Relaxed structures from a DFT study of interstitial H near the interface of Al2O3 on GaN(0001)

They can include metastable forms and reference structures, such as a clean host or a free molecule. Learned potentials proposed many of the starting structures, and made any amorphous part.

A periodic cell (Al52Ga75H5N75O79, net moment 1 μB), relaxed in r2SCAN:
286
Lattice="11.4785 0 0 -0.4415 11.47 0 -0.3313 -0.3754 23.6772" pbc="T T T"
N 7.861 5.502 0.036
N 0.793 10.096 0.033
N 8.732 2.46 0.098
N 2.525 4.012 0.069
N 10.951 4.792 0.111
N 6.963 8.558 0.149
N 6.539 0.176 0.228
N 0.335 1.692 0.175
N 4.748 6.269 0.168
N 1.685 7.075 0.237
N 3.906 9.37 0.186
N 10.045 7.837 0.289
N 9.155 10.894 0.282
Ga 5.16 1.488 0.668
Ga 2.161 2.196 0.681
Ga 10.469 3.013 0.747
Ga 7.352 3.743 0.67
Ga 4.309 4.472 0.749
Ga 2.545 10.632 0.74
Ga 8.299 0.737 0.847
Ga 1.223 5.255 0.78
Ga 9.576 6.007 0.801
Ga 6.556 6.754 0.771
Ga 3.481 7.579 0.815
Ga 0.342 8.365 0.829
Ga 5.67 9.832 0.824
Ga 10.967 11.346 0.795
Ga 8.684 9.088 0.884
N 2.13 2.19 2.642
N 5.189 1.446 2.66
N 10.475 2.971 2.691
N 7.389 3.735 2.671
N 4.301 4.494 2.713
N 1.232 5.296 2.715
N 6.531 6.791 2.73
N 2.542 10.624 2.705
N 10.955 11.386 2.739
N 8.286 0.694 2.774
N 9.614 6.018 2.752
N 3.44 7.57 2.752
N 0.352 8.342 2.765
N 8.724 9.096 2.807
N 5.65 9.859 2.761
Ga 3.437 0.937 3.335
Ga 5.636 3.22 3.33
Ga 6.508 0.189 3.366
Ga 0.356 1.716 3.351
Ga 8.717 2.488 3.364
Ga 2.536 3.979 3.351
Ga 10.949 4.747 3.379
Ga 7.841 5.502 3.359
Ga 4.761 6.276 3.356
Ga 1.674 7.059 3.388
Ga 10.059 7.807 3.388
Ga 6.957 8.572 3.404
Ga 3.871 9.362 3.369
Ga 0.795 10.122 3.4
Ga 9.181 10.891 3.396
H 0.798 3.46 4.206
N 6.517 0.185 5.316
N 3.424 0.939 5.298
N 0.342 1.674 5.337
N 8.741 2.472 5.323
N 5.647 3.226 5.293
N 2.558 3.991 5.338
N 7.845 5.52 5.312
N 4.76 6.296 5.31
N 1.664 7.044 5.338
N 10.061 7.813 5.34
N 6.965 8.591 5.347
N 3.866 9.359 5.322
N 0.784 10.104 5.345
N 9.181 10.882 5.345
N 10.93 4.763 5.357
Ga 5.186 1.45 5.947
Ga 4.331 4.506 5.933
Ga 8.288 0.684 5.962
Ga 2.108 2.198 5.983
Ga 10.504 2.962 5.988
Ga 7.409 3.739 5.952
Ga 1.226 5.267 5.996
Ga 9.6 6.036 5.972
Ga 6.529 6.8 5.95
Ga 3.431 7.57 5.95
Ga 0.344 8.32 5.987
Ga 8.742 9.095 5.974
Ga 5.633 9.873 5.959
Ga 2.544 10.631 5.973
Ga 10.945 11.37 6.001
N 8.292 0.671 7.915
N 5.174 1.452 7.895
N 2.097 2.2 7.941
N 10.517 2.952 7.946
N 7.415 3.74 7.903
N 4.317 4.514 7.876
N 9.604 6.025 7.922
N 6.54 6.816 7.895
N 3.425 7.575 7.9
N 0.346 8.313 7.941
N 8.764 9.093 7.924
N 5.631 9.884 7.906
N 2.532 10.631 7.923
N -0.076 -0.098 7.955
N 1.217 5.262 7.965
Ga 8.736 2.452 8.545
Ga 5.636 3.234 8.507
Ga 2.573 3.98 8.544
Ga 4.768 6.304 8.491
Ga 6.977 8.618 8.515
Ga 3.863 9.365 8.539
Ga 6.51 0.205 8.555
Ga 3.424 0.932 8.586
Ga 0.348 1.668 8.631
Ga 10.902 4.751 8.581
Ga 7.84 5.53 8.56
Ga 1.677 7.059 8.578
Ga 10.065 7.791 8.588
Ga 0.791 10.083 8.615
Ga 9.191 10.881 8.582
N 5.631 3.256 10.433
N 4.78 6.324 10.412
N 6.988 8.669 10.447
N 6.486 0.253 10.503
N 3.399 0.928 10.54
N 8.739 2.454 10.483
N 2.6 3.978 10.505
N 7.813 5.536 10.522
N 10.069 7.756 10.541
N 3.852 9.378 10.48
N 9.215 10.89 10.527
N 0.345 1.638 10.627
N 10.874 4.746 10.556
N 1.697 7.032 10.562
N 0.802 10.021 10.579
Ga 1.224 5.219 11.003
Ga 10.474 2.93 11.143
Ga 7.391 3.722 11.052
Ga 4.376 4.561 11.069
Ga 6.51 6.872 11.07
Ga 3.488 7.591 11.088
Ga 8.772 9.113 11.093
Ga 5.632 9.926 11.06
Ga 8.278 0.671 11.18
Ga 5.145 1.524 11.171
Ga 2.123 2.216 11.204
Ga 2.538 10.615 11.208
Ga 9.534 6.023 11.275
Ga 0.339 8.24 11.254
Ga -0.512 11.273 11.298
H 8.308 0.614 12.714
O 1.103 5.035 12.835
O 6.583 7.39 12.834
O 4.787 1.945 12.946
O 7.316 3.375 12.876
O 4.772 4.785 12.912
O 3.879 7.513 12.889
O 9.074 8.969 12.922
O 5.336 10.001 12.876
O 1.835 2.46 13.043
O 10.395 3.008 13.081
O 9.033 6.136 13.133
O -0.249 10.714 13.093
O 2.558 10.842 13.092
O 0.225 7.86 13.163
Al 5.603 3.317 13.743
Al 8.14 7.678 13.662
Al 0.509 3.596 13.789
Al 5.295 8.387 13.805
Al 8.728 2.908 13.884
Al 4.026 6.071 13.917
Al 0.838 6.385 13.936
Al 4.168 10.899 13.936
Al 10.569 9.208 14.069
Al 1.132 11.148 14.303
Al 2.845 2.409 14.522
O 8.651 1.337 14.751
O -0.29 5.239 14.825
O 2.426 6.204 14.76
Al 9.339 5.741 14.912
O 6.965 8.627 14.852
O 5.532 0.476 15.01
O 4.117 3.609 14.992
O 4.25 9.426 14.971
O 5.081 6.862 15.061
O 9.649 7.63 15.101
O 0.415 0.793 15.169
O 3.041 0.755 15.22
O 6.647 2.984 15.226
O 8.976 4.022 15.184
O 0.712 9.636 15.231
O 9.441 10.25 15.217
Al 10.143 0.507 15.366
O 1.358 3.155 15.359
Al 7.021 1.181 15.589
O 7.528 5.948 15.649
Al 7.958 9.646 15.942
Al 6.5 7.324 16.124
Al 7.46 4.228 16.288
Al 4.496 0.849 16.498
Al 2.419 6.5 16.508
Al 0.624 1.98 16.631
Al -0.161 5.07 16.629
O 7.251 11.1 16.557
Al 4.342 3.972 16.722
Al 4.069 9.166 16.66
O 10.325 1.443 16.841
O 2.584 8.225 16.845
O 0.744 6.502 16.901
Al 0.976 9.112 16.889
O 9.728 5.832 16.959
Al 9.621 7.617 17.018
O 7.969 8.277 17.081
O 6.144 1.448 17.206
O 3.811 2.377 17.277
O 5.327 8.063 17.347
O 5.92 4.534 17.365
O 3.227 5.223 17.412
O 10.768 8.91 17.433
O -0.018 3.559 17.506
O 3.974 10.761 17.457
O 8.501 3.826 17.772
Al 9.56 2.466 18.024
Al 7.143 0.376 18.078
O 1.506 1.4 18.114
O 1.555 9.865 18.473
Al 9.057 5.368 18.694
O 8.49 1.197 18.758
Al 3.297 2.329 18.967
O 9.695 7.232 19.001
Al 5.07 7.685 19.062
Al 10.265 9.31 19.116
Al 1.527 -0.013 19.205
Al 5.889 4.647 19.194
O 2.13 3.686 19.344
O 8.675 10.129 19.35
O 5.903 10.803 19.25
O -0.635 11.027 19.308
Al 0.306 3.476 19.383
O 10.702 4.967 19.449
Al 2.925 5.329 19.371
O 4.646 6.019 19.417
O 3.743 8.819 19.42
Al 4.088 10.66 19.357
O 10.561 2.203 19.502
O 1.671 6.65 19.458
O 3.393 0.612 19.597
Al 1.94 8.454 19.648
Al 9.857 0.508 19.676
O 4.803 3.282 19.665
O 7.53 5.218 19.702
Al -0.198 6.675 19.814
O 6.495 8.101 19.937
Al 7.108 9.695 19.866
O 0.112 8.511 20.077
O 1.577 -0.273 21.134
O 6.722 2.088 21.333
O 0.533 3.63 21.306
O 3.042 5.143 21.298
O 3.977 10.626 21.319
O 9.317 0.634 21.408
O 3.4 2.293 21.545
Al 5.234 2.946 21.55
O 5.802 4.778 21.53
O 2.037 8.658 21.469
O 8.955 3.861 21.573
Al 7.598 5.138 21.647
O 10.781 6.326 21.554
O 7.237 9.765 21.636
Al 3.165 0.463 21.67
O 8.019 6.926 21.724
O 4.827 7.647 21.742
O 10.022 9.269 21.737
Al 0.473 9.599 21.762
Al 8.338 2.136 21.888
Al 2.231 3.65 21.86
Al 10.602 4.526 21.907
Al 6.629 8.074 21.888
Al 4.474 5.901 21.983
Al 3.663 9.01 22.009
Al 9.627 7.532 22.141
Al 8.761 10.484 22.142
H -0.019 1.289 22.831
H 6.244 -0.23 22.884
H 1.354 6.738 22.895
N 3.096 0.512 23.64
N 5.257 2.87 23.645

A periodic cell (Al52Ga75H5N75O79, charge +1), relaxed in r2SCAN:
286
Lattice="11.4785 0 0 -0.4415 11.47 0 -0.3313 -0.3754 23.6772" pbc="T T T"
N 7.862 5.502 0.036
N 0.795 10.093 0.031
N 8.745 2.461 0.103
N 2.531 4.01 0.075
N 10.951 4.791 0.111
N 6.966 8.56 0.144
N 6.543 0.176 0.223
N 0.336 1.691 0.179
N 4.754 6.275 0.151
N 1.685 7.072 0.238
N 3.908 9.37 0.18
N 10.045 7.837 0.288
N 9.156 10.893 0.278
Ga 5.163 1.484 0.655
Ga 2.161 2.187 0.665
Ga 7.363 3.741 0.658
Ga 4.334 4.477 0.702
Ga 2.546 10.628 0.729
Ga 8.303 0.737 0.839
Ga 10.478 3.015 0.755
Ga 1.219 5.257 0.765
Ga 9.576 6.01 0.79
Ga 6.56 6.757 0.756
Ga 3.484 7.58 0.798
Ga 0.341 8.364 0.822
Ga 5.672 9.832 0.813
Ga 10.966 11.339 0.784
Ga 8.686 9.089 0.875
N 5.187 1.443 2.654
N 2.12 2.202 2.653
N 10.512 2.979 2.717
N 7.406 3.731 2.668
N 4.35 4.505 2.681
N 1.237 5.27 2.726
N 9.617 6.021 2.747
N 6.537 6.795 2.722
N 3.437 7.567 2.743
N 2.541 10.626 2.701
N 10.957 11.38 2.733
N 8.292 0.698 2.77
N 0.355 8.334 2.762
N 8.726 9.097 2.801
N 5.651 9.86 2.753
Ga 2.601 3.99 3.184
Ga 3.439 0.933 3.328
Ga 0.356 1.695 3.343
Ga 5.658 3.208 3.307
Ga 7.842 5.503 3.346
Ga 4.771 6.293 3.331
Ga 6.513 0.187 3.356
Ga 8.734 2.487 3.36
Ga 10.941 4.76 3.37
Ga 1.675 7.054 3.379
Ga 10.059 7.81 3.381
Ga 6.96 8.576 3.393
Ga 3.873 9.363 3.356
Ga 0.797 10.116 3.392
Ga 9.18 10.889 3.387
H 1.479 3.72 4.905
N 6.519 0.183 5.308
N 3.433 0.915 5.296
N 0.354 1.701 5.316
N 8.738 2.474 5.321
N 5.616 3.219 5.276
N 2.411 3.944 5.282
N 10.953 4.756 5.341
N 7.836 5.513 5.302
N 4.734 6.283 5.291
N 1.659 7.072 5.335
N 10.056 7.808 5.335
N 6.958 8.584 5.338
N 3.87 9.352 5.312
N 0.78 10.117 5.339
N 9.179 10.881 5.338
Ga 5.189 1.433 5.95
Ga 7.403 3.736 5.947
Ga 4.368 4.518 5.926
Ga 6.526 6.798 5.943
Ga 11.376 -0.087 5.991
Ga 8.287 0.681 5.96
Ga 2.111 2.074 6.047
Ga 10.5 2.965 5.992
Ga 9.592 6.028 5.962
Ga 3.428 7.579 5.953
Ga 0.326 8.347 5.989
Ga 8.737 9.091 5.971
Ga 5.634 9.871 5.955
Ga 2.547 10.605 5.975
Ga 1.158 5.386 6.075
N 4.279 4.502 7.838
N -0.084 -0.095 7.945
N 8.286 0.669 7.909
N 5.165 1.446 7.891
N 10.511 2.953 7.945
N 7.398 3.737 7.892
N 9.595 6.019 7.91
N 6.524 6.808 7.883
N 3.415 7.573 7.897
N 0.337 8.315 7.939
N 8.755 9.088 7.918
N 5.624 9.881 7.899
N 2.526 10.625 7.921
N 2.089 2.186 7.963
N 1.202 5.273 7.993
Ga 8.724 2.449 8.545
Ga 5.622 3.226 8.502
Ga 4.754 6.302 8.488
Ga 6.968 8.614 8.514
Ga 3.86 9.363 8.545
Ga 6.508 0.199 8.557
Ga 3.426 0.915 8.608
Ga 2.552 3.973 8.555
Ga 10.877 4.747 8.602
Ga 7.829 5.527 8.557
Ga 1.67 7.079 8.605
Ga 10.054 7.788 8.589
Ga 0.781 10.086 8.62
Ga 9.184 10.876 8.58
Ga 0.327 1.661 8.651
N 5.619 3.257 10.42
N 4.77 6.317 10.403
N 6.979 8.664 10.442
N 6.479 0.251 10.5
N 3.393 0.922 10.549
N 8.73 2.453 10.477
N 2.59 3.975 10.503
N 7.805 5.534 10.514
N 10.062 7.752 10.538
N 3.846 9.374 10.479
N 9.209 10.886 10.523
N 0.335 1.636 10.633
N 10.865 4.744 10.562
N 1.69 7.034 10.57
N 0.793 10.021 10.578
Ga 7.382 3.721 11.049
Ga 1.215 5.219 11.012
Ga 4.368 4.557 11.075
Ga 6.502 6.868 11.071
Ga 3.485 7.588 11.094
Ga 8.764 9.109 11.094
Ga 5.627 9.923 11.063
Ga 8.272 0.668 11.18
Ga 5.142 1.522 11.174
Ga 2.116 2.211 11.213
Ga 10.463 2.928 11.154
Ga 2.53 10.607 11.217
Ga 9.523 6.023 11.282
Ga 0.327 8.242 11.264
Ga -0.521 11.269 11.307
H 8.304 0.612 12.712
O 1.101 5.036 12.838
O 6.581 7.389 12.83
O 4.783 1.951 12.939
O 7.311 3.374 12.869
O 4.771 4.787 12.907
O 3.88 7.509 12.889
O 9.071 8.966 12.92
O 5.33 9.999 12.875
O 1.829 2.461 13.044
O 10.387 3.009 13.082
O 9.028 6.133 13.132
O -0.253 10.713 13.095
O 2.553 10.836 13.093
O 0.22 7.859 13.163
Al 5.6 3.318 13.744
Al 8.137 7.677 13.665
Al 0.502 3.6 13.796
Al 5.294 8.386 13.809
Al 8.718 2.909 13.889
Al 4.025 6.067 13.92
Al 0.836 6.387 13.942
Al 4.163 10.896 13.94
Al 10.564 9.207 14.077
Al 1.129 11.146 14.311
Al 2.839 2.41 14.526
O 8.649 1.334 14.746
O -0.292 5.237 14.825
O 2.426 6.204 14.761
Al 9.338 5.74 14.914
O 6.962 8.626 14.851
O 5.531 0.478 15.004
O 4.114 3.614 14.987
O 4.249 9.424 14.972
O 5.082 6.86 15.06
O 9.646 7.629 15.098
O 0.415 0.791 15.177
O 3.041 0.752 15.214
O 6.649 2.985 15.22
O 8.974 4.022 15.185
O 0.708 9.629 15.23
O 9.438 10.252 15.217
Al 10.141 0.509 15.37
O 1.356 3.155 15.359
Al 7.02 1.179 15.587
O 7.529 5.949 15.647
Al 7.954 9.647 15.942
Al 6.499 7.323 16.126
Al 7.457 4.229 16.286
Al 4.496 0.849 16.494
Al 2.42 6.504 16.508
Al 0.621 1.986 16.635
Al -0.157 5.077 16.63
O 7.248 11.102 16.557
Al 4.338 3.975 16.718
Al 4.07 9.167 16.662
O 10.321 1.458 16.839
O 2.587 8.226 16.848
O 0.741 6.518 16.889
Al 0.974 9.102 16.887
O 9.729 5.832 16.96
Al 9.618 7.618 17.019
O 7.967 8.278 17.082
O 6.142 1.451 17.202
O 3.807 2.379 17.267
O 5.326 8.061 17.348
O 5.916 4.537 17.36
O 3.222 5.223 17.415
O 10.764 8.911 17.432
O -0.002 3.571 17.511
O 3.974 10.764 17.457
O 8.495 3.829 17.773
Al 9.544 2.464 18.029
Al 7.137 0.377 18.076
O 1.511 1.408 18.121
O 1.554 9.864 18.471
Al 9.056 5.369 18.695
O 8.484 1.193 18.761
Al 3.282 2.324 18.951
O 9.694 7.229 19.003
Al 5.07 7.685 19.062
Al 10.267 9.313 19.112
Al 1.527 -0.014 19.203
Al 5.887 4.644 19.186
O 5.901 10.802 19.249
O -0.634 11.031 19.303
Al 0.304 3.474 19.381
O 2.13 3.684 19.357
Al 2.921 5.329 19.368
O 4.644 6.018 19.427
O 3.744 8.82 19.425
O 8.679 10.13 19.358
Al 4.088 10.661 19.354
O 10.555 2.205 19.5
O 10.697 4.964 19.464
O 1.667 6.65 19.454
O 3.391 0.613 19.6
Al 1.94 8.454 19.645
Al 9.857 0.507 19.675
O 4.802 3.276 19.659
O 7.527 5.217 19.701
Al -0.199 6.676 19.815
O 6.499 8.1 19.934
Al 7.108 9.696 19.861
O 0.11 8.514 20.078
O 1.576 -0.274 21.135
O 6.73 2.083 21.335
O 0.531 3.62 21.313
O 3.037 5.147 21.3
O 3.979 10.63 21.321
O 9.325 0.636 21.411
Al 5.239 2.94 21.529
O 5.803 4.771 21.53
O 2.037 8.655 21.469
O 3.407 2.292 21.555
O 8.955 3.862 21.575
Al 7.598 5.136 21.635
O 10.788 6.328 21.56
O 7.236 9.766 21.633
Al 3.166 0.463 21.659
O 8.02 6.923 21.724
O 4.831 7.652 21.738
O 10.024 9.268 21.741
Al 2.233 3.648 21.848
Al 0.472 9.596 21.754
Al 8.346 2.136 21.886
Al 10.601 4.526 21.895
Al 6.632 8.076 21.878
Al 4.479 5.906 21.959
Al 3.664 9.011 21.998
Al 9.627 7.532 22.136
Al 8.761 10.483 22.134
H -0.027 1.293 22.835
H 6.249 -0.229 22.879
H 1.349 6.732 22.894
N 3.097 0.511 23.641
N 5.271 2.862 23.639

A periodic cell (Al52Ga75H5N75O79, charge +1), relaxed in r2SCAN:
286
Lattice="11.4785 0 0 -0.4415 11.47 0 -0.3313 -0.3754 23.6772" pbc="T T T"
N 2.551 3.991 0.036
N 7.827 5.5 0.011
N 0.797 10.087 0.029
N 0.357 1.662 0.137
N 8.713 2.444 0.069
N 6.962 8.557 0.148
N 6.535 0.171 0.223
N 10.948 4.79 0.177
N 4.741 6.266 0.162
N 1.698 7.096 0.204
N 3.908 9.371 0.183
N 10.042 7.862 0.261
N 9.155 10.897 0.276
Ga 5.16 1.483 0.665
Ga 2.168 2.192 0.682
Ga 10.461 2.923 0.651
Ga 7.349 3.736 0.657
Ga 4.327 4.465 0.737
Ga 1.313 5.274 0.684
Ga 9.503 6.073 0.713
Ga 2.548 10.629 0.737
Ga 8.288 0.725 0.842
Ga 6.536 6.76 0.767
Ga 3.492 7.588 0.812
Ga 0.342 8.364 0.817
Ga 5.668 9.831 0.822
Ga 10.97 11.325 0.788
Ga 8.676 9.1 0.878
N 10.497 2.933 2.64
N 5.187 1.445 2.658
N 2.11 2.209 2.657
N 7.402 3.732 2.662
N 4.308 4.491 2.704
Ga 10.943 4.76 2.672
N 1.27 5.282 2.665
N 9.582 6.048 2.694
N 6.531 6.788 2.728
N 3.435 7.566 2.749
N 2.541 10.625 2.703
N 10.956 11.379 2.732
N 8.29 0.698 2.77
N 0.353 8.329 2.755
N 8.726 9.094 2.802
N 5.651 9.857 2.759
Ga 3.435 0.938 3.338
Ga 5.642 3.215 3.328
Ga 6.508 0.188 3.366
Ga 0.365 1.695 3.354
Ga 8.722 2.487 3.365
Ga 2.555 3.972 3.353
Ga 7.83 5.495 3.359
Ga 4.761 6.275 3.356
Ga 1.675 7.056 3.391
Ga 10.064 7.817 3.391
Ga 6.957 8.572 3.405
Ga 3.872 9.363 3.37
Ga 0.799 10.115 3.398
Ga 9.18 10.889 3.396
H 10.987 4.718 4.59
N 6.519 0.183 5.313
N 3.422 0.941 5.297
N 0.346 1.696 5.311
N 8.752 2.472 5.319
N 5.652 3.225 5.288
N 2.538 3.989 5.311
N 7.856 5.517 5.308
N 4.759 6.289 5.307
N 1.664 7.036 5.337
N 10.064 7.803 5.337
N 6.97 8.587 5.345
N 3.868 9.359 5.319
N 0.786 10.1 5.341
N 9.188 10.883 5.342
N 10.95 4.745 5.598
Ga 4.325 4.497 5.928
Ga -0.083 -0.092 5.997
Ga 8.286 0.677 5.965
Ga 5.187 1.448 5.95
Ga 2.106 2.202 5.982
Ga 7.412 3.736 5.96
Ga 9.57 6.065 6.027
Ga 6.527 6.797 5.954
Ga 3.439 7.573 5.955
Ga 0.348 8.319 5.998
Ga 8.745 9.098 5.979
Ga 5.636 9.87 5.962
Ga 2.547 10.631 5.977
Ga 10.497 2.897 6.051
Ga 1.294 5.278 6.063
N -0.07 -0.096 7.949
N 8.295 0.669 7.914
N 5.177 1.45 7.893
N 2.097 2.201 7.938
N 7.421 3.738 7.905
N 4.316 4.508 7.869
N 6.543 6.811 7.894
N 3.427 7.573 7.9
N 0.35 8.309 7.946
N 8.77 9.09 7.925
N 5.635 9.88 7.904
N 2.535 10.628 7.922
N 10.519 2.937 7.985
N 1.233 5.262 8.004
N 9.603 6.027 7.953
Ga 5.638 3.232 8.51
Ga 4.769 6.299 8.495
Ga 6.981 8.615 8.521
Ga 3.867 9.364 8.544
Ga 6.513 0.201 8.559
Ga 3.426 0.93 8.589
Ga 8.73 2.444 8.57
Ga 2.584 3.969 8.57
Ga 10.906 4.747 8.607
Ga 7.836 5.526 8.581
Ga 1.685 7.065 8.604
Ga 10.069 7.796 8.61
Ga 0.794 10.082 8.621
Ga 9.197 10.88 8.586
Ga 0.359 1.658 8.658
N 5.636 3.255 10.432
N 4.783 6.321 10.414
N 6.993 8.665 10.45
N 6.49 0.249 10.502
N 3.402 0.926 10.541
N 8.739 2.449 10.5
N 2.607 3.972 10.522
N 7.814 5.532 10.534
N 3.856 9.375 10.482
N 9.22 10.888 10.53
N 0.352 1.633 10.643
N 10.879 4.743 10.571
N 1.701 7.033 10.577
N 10.074 7.757 10.555
N 0.804 10.02 10.582
Ga 1.23 5.216 11.017
Ga 7.393 3.719 11.066
Ga 4.384 4.558 11.079
Ga 6.511 6.87 11.079
Ga 3.495 7.589 11.097
Ga 8.774 9.113 11.103
Ga 5.636 9.922 11.063
Ga 8.279 0.663 11.192
Ga 5.151 1.521 11.171
Ga 2.131 2.21 11.224
Ga 10.478 2.925 11.157
Ga 2.542 10.613 11.213
Ga 9.537 6.022 11.287
Ga 0.343 8.242 11.27
Ga -0.508 11.27 11.31
H 8.304 0.593 12.724
O 1.107 5.034 12.846
O 6.586 7.39 12.84
O 4.797 1.939 12.943
O 7.319 3.372 12.885
O 4.781 4.783 12.918
O 3.884 7.507 12.896
O 9.076 8.97 12.931
O 5.34 9.997 12.876
O 1.834 2.458 13.058
O 10.396 3.007 13.09
O 9.034 6.136 13.139
O -0.246 10.714 13.103
O 2.56 10.842 13.094
O 0.228 7.861 13.173
Al 5.604 3.311 13.747
Al 8.143 7.679 13.67
Al 0.508 3.598 13.8
Al 5.298 8.385 13.81
Al 8.73 2.906 13.895
Al 4.031 6.066 13.925
Al 0.843 6.386 13.946
Al 4.173 10.897 13.933
Al 10.572 9.209 14.079
Al 1.137 11.148 14.314
Al 2.836 2.41 14.541
O 8.654 1.335 14.758
O -0.29 5.241 14.831
O 2.431 6.199 14.77
Al 9.341 5.739 14.914
O 6.967 8.625 14.859
O 5.532 0.474 15.011
O 4.115 3.608 14.994
O 4.25 9.424 14.969
O 5.084 6.859 15.069
O 9.65 7.627 15.107
O 0.418 0.791 15.185
O 3.037 0.752 15.226
O 6.647 2.983 15.232
O 8.98 4.021 15.194
O 0.716 9.633 15.239
O 9.444 10.249 15.229
Al 10.145 0.506 15.376
O 1.352 3.159 15.373
Al 7.02 1.179 15.592
O 7.535 5.949 15.657
Al 7.957 9.648 15.948
Al 6.503 7.322 16.129
Al 7.46 4.228 16.289
Al 4.495 0.843 16.495
Al 2.423 6.493 16.516
Al 0.621 1.983 16.642
Al -0.156 5.07 16.633
O 7.248 11.101 16.562
Al 4.342 3.966 16.723
Al 4.071 9.162 16.657
O 10.325 1.447 16.852
O 0.747 6.502 16.908
O 2.591 8.218 16.856
Al 0.98 9.101 16.892
O 9.734 5.832 16.976
Al 9.62 7.617 17.015
O 7.971 8.279 17.091
O 6.136 1.448 17.208
O 3.802 2.373 17.27
O 5.917 4.536 17.363
O 3.218 5.206 17.427
O 5.33 8.064 17.351
O 10.772 8.899 17.441
O -0.01 3.566 17.524
O 3.973 10.756 17.458
O 8.496 3.828 17.779
Al 9.545 2.463 18.031
Al 7.134 0.375 18.079
O 1.512 1.411 18.134
O 1.556 9.859 18.479
Al 9.056 5.369 18.698
O 8.481 1.193 18.763
Al 3.269 2.314 18.949
O 9.694 7.229 19.025
Al 5.07 7.684 19.061
Al 10.267 9.304 19.118
Al 1.529 -0.02 19.208
Al 5.879 4.644 19.185
O 5.901 10.797 19.252
O -0.632 11.024 19.306
Al 0.291 3.471 19.392
O 2.118 3.674 19.393
Al 2.925 5.322 19.37
O 4.643 6.021 19.423
O 3.746 8.816 19.434
O 8.679 10.128 19.355
Al 4.088 10.656 19.352
O 10.548 2.2 19.51
O 10.691 4.96 19.48
O 1.669 6.643 19.463
O 3.39 0.603 19.599
Al 1.943 8.447 19.649
Al 9.855 0.498 19.668
O 4.781 3.286 19.653
O 7.524 5.211 19.704
Al -0.194 6.669 19.819
O 6.496 8.095 19.939
Al 7.108 9.69 19.859
O 0.114 8.508 20.087
O 1.576 -0.272 21.141
O 6.716 2.092 21.303
O 0.515 3.617 21.337
O 3.035 5.147 21.3
O 3.982 10.627 21.326
O 9.315 0.635 21.402
O 3.412 2.279 21.545
Al 5.225 2.942 21.523
O 5.791 4.77 21.522
O 2.039 8.654 21.473
O 8.954 3.865 21.595
Al 7.583 5.136 21.621
O 10.788 6.326 21.574
O 7.236 9.762 21.634
Al 3.17 0.456 21.665
O 8.019 6.923 21.722
O 4.829 7.645 21.748
O 10.024 9.283 21.729
Al 2.238 3.633 21.811
Al 0.476 9.597 21.753
Al 8.327 2.129 21.855
Al 10.596 4.532 21.911
Al 6.627 8.073 21.881
Al 4.471 5.9 21.972
Al 3.667 9.009 22.001
Al 9.625 7.55 22.107
Al 8.757 10.488 22.132
H 0.04 1.231 22.793
H 6.237 -0.237 22.879
H 1.382 6.794 22.863
N 3.095 0.51 23.645
N 5.265 2.86 23.64
